Relaxed surfaces of HfPt5Sb2 (I4/mmm)

Miller indices refer to the conventional cell with roughly a = 4.0 Å, c = 17.8 Å. A slab's termination, or an adsorbate's site, needn't be the most stable one. Unless it was free, the lattice is the bulk crystal's, which may come from another functional.

A (001) slab (HfPt5Sb2), relaxed in r2SCAN:
8
Lattice="3.9765 0 0 0 3.9765 0 0 0 22.5962" pbc="T T F"
Sb 0 0 7.499
Pt 1.988 0 9.293
Pt 0 1.988 9.293
Pt 0 0 11.298
Hf 1.988 1.988 11.298
Pt 1.988 0 13.303
Pt 0 1.988 13.303
Sb 0 0 15.097

A (001) slab with H added as an adsorbate (HHf4Pt20Sb8), relaxed in r2SCAN with the first 20 atoms held:
33
Lattice="7.9529 0 0 0 7.9529 0 0 0 22.5962" pbc="T T F"
Sb 0 0 6.249
Sb 3.976 0 6.249
Sb 0 3.976 6.249
Sb 3.976 3.976 6.249
Pt 1.988 0 8.043
Pt 5.965 0 8.043
Pt 0 1.988 8.043
Pt 3.976 1.988 8.043
Pt 1.988 3.976 8.043
Pt 5.965 3.976 8.043
Pt 0 5.965 8.043
Pt 3.976 5.965 8.043
Pt 0 0 10.048
Pt 3.976 0 10.048
Hf 1.988 1.988 10.048
Hf 5.965 1.988 10.048
Pt 0 3.976 10.048
Pt 3.976 3.976 10.048
Hf 1.988 5.965 10.048
Hf 5.965 5.965 10.048
Pt 5.965 0.001 12.046
Pt 0.001 5.965 12.046
Pt 3.994 1.99 12.068
Pt 7.939 2 12.113
Pt 1.99 3.994 12.068
Pt 5.964 3.969 12.062
Pt 3.969 5.964 12.062
Pt 2 7.939 12.113
H 1.746 1.746 12.371
Sb 3.996 3.996 13.873
Sb 7.929 4.033 13.884
Sb 4.033 7.929 13.884
Sb 7.891 7.891 13.889

A (001) slab with H added as an adsorbate (HHf4Pt20Sb8), relaxed in r2SCAN with the first 20 atoms held:
33
Lattice="7.9529 0 0 0 7.9529 0 0 0 22.5962" pbc="T T F"
Sb 0 0 6.249
Sb 3.976 0 6.249
Sb 0 3.976 6.249
Sb 3.976 3.976 6.249
Pt 1.988 0 8.043
Pt 5.965 0 8.043
Pt 0 1.988 8.043
Pt 3.976 1.988 8.043
Pt 1.988 3.976 8.043
Pt 5.965 3.976 8.043
Pt 0 5.965 8.043
Pt 3.976 5.965 8.043
Pt 0 0 10.048
Pt 3.976 0 10.048
Hf 1.988 1.988 10.048
Hf 5.965 1.988 10.048
Pt 0 3.976 10.048
Pt 3.976 3.976 10.048
Hf 1.988 5.965 10.048
Hf 5.965 5.965 10.048
Pt 5.965 0 11.995
Pt 1.988 0 12.099
Pt 3.991 1.988 12.055
Pt 7.938 1.988 12.055
Pt 1.988 3.976 12.054
Pt 5.965 3.976 12.051
Pt 3.991 5.965 12.055
Pt 7.938 5.965 12.055
H 1.988 0 13.759
Sb 4.115 0 13.877
Sb 7.814 0 13.877
Sb 0.018 3.976 13.852
Sb 3.958 3.976 13.852

A (001) slab with OH added as an adsorbate (HHf4OPt20Sb8), relaxed in r2SCAN with the first 20 atoms held:
34
Lattice="7.9529 0 0 0 7.9529 0 0 0 22.5962" pbc="T T F"
Sb 0 0 6.249
Sb 3.976 0 6.249
Sb 0 3.976 6.249
Sb 3.976 3.976 6.249
Pt 1.988 0 8.043
Pt 5.965 0 8.043
Pt 0 1.988 8.043
Pt 3.976 1.988 8.043
Pt 1.988 3.976 8.043
Pt 5.965 3.976 8.043
Pt 0 5.965 8.043
Pt 3.976 5.965 8.043
Pt 0 0 10.048
Pt 3.976 0 10.048
Hf 1.988 1.988 10.048
Hf 5.965 1.988 10.048
Pt 0 3.976 10.048
Pt 3.976 3.976 10.048
Hf 1.988 5.965 10.048
Hf 5.965 5.965 10.048
Pt 5.98 0.007 12.04
Pt 0.007 5.979 12.04
Pt 1.99 0.003 12.059
Pt 0.002 1.99 12.058
Pt 3.982 1.995 12.052
Pt 1.995 3.982 12.052
Pt 5.971 3.987 12.057
Pt 3.987 5.972 12.058
Sb 3.983 0.013 13.842
Sb 0.013 3.983 13.842
Sb 3.98 3.98 13.847
Sb 0.134 0.134 13.967
O 1.339 1.346 15.175
H 1.143 1.168 16.102

A (001) slab with OH added as an adsorbate (HHf4OPt20Sb8), relaxed in r2SCAN with the first 20 atoms held:
34
Lattice="7.9529 0 0 0 7.9529 0 0 0 22.5962" pbc="T T F"
Sb 0 0 6.249
Sb 3.976 0 6.249
Sb 0 3.976 6.249
Sb 3.976 3.976 6.249
Pt 1.988 0 8.043
Pt 5.965 0 8.043
Pt 0 1.988 8.043
Pt 3.976 1.988 8.043
Pt 1.988 3.976 8.043
Pt 5.965 3.976 8.043
Pt 0 5.965 8.043
Pt 3.976 5.965 8.043
Pt 0 0 10.048
Pt 3.976 0 10.048
Hf 1.988 1.988 10.048
Hf 5.965 1.988 10.048
Pt 0 3.976 10.048
Pt 3.976 3.976 10.048
Hf 1.988 5.965 10.048
Hf 5.965 5.965 10.048
Pt 5.965 0.005 12.012
Pt 1.988 3.983 12.049
Pt 1.988 7.95 12.009
Pt 0.006 1.981 12.072
Pt 3.971 1.981 12.072
Pt 5.965 3.985 12.059
Pt 0.001 5.983 12.07
Pt 3.975 5.983 12.07
Sb 3.978 3.976 13.848
Sb 7.952 3.976 13.848
Sb 0.068 0.05 13.91
Sb 3.908 0.05 13.91
O 1.988 0.749 15.013
H 1.988 0.54 15.958

A (001) slab with OH added as an adsorbate (HHf4OPt20Sb8), relaxed in r2SCAN with the first 20 atoms held:
34
Lattice="7.9529 0 0 0 7.9529 0 0 0 22.5962" pbc="T T F"
Sb 0 0 6.249
Sb 3.976 0 6.249
Sb 0 3.976 6.249
Sb 3.976 3.976 6.249
Pt 1.988 0 8.043
Pt 5.965 0 8.043
Pt 0 1.988 8.043
Pt 3.976 1.988 8.043
Pt 1.988 3.976 8.043
Pt 5.965 3.976 8.043
Pt 0 5.965 8.043
Pt 3.976 5.965 8.043
Pt 0 0 10.048
Pt 3.976 0 10.048
Hf 1.988 1.988 10.048
Hf 5.965 1.988 10.048
Pt 0 3.976 10.048
Pt 3.976 3.976 10.048
Hf 1.988 5.965 10.048
Hf 5.965 5.965 10.048
Pt 2.025 0 12.059
Pt 5.929 0 12.063
Pt 0 2.025 12.055
Pt 3.976 1.997 12.056
Pt 1.996 3.976 12.055
Pt 5.956 3.976 12.055
Pt 0 5.928 12.055
Pt 3.976 5.956 12.056
Sb 7.95 0 13.691
Sb 3.978 0 13.864
Sb 3.976 3.976 13.85
Sb 7.951 3.976 13.863
O 7.818 0 15.68
H 0.746 0 16.074
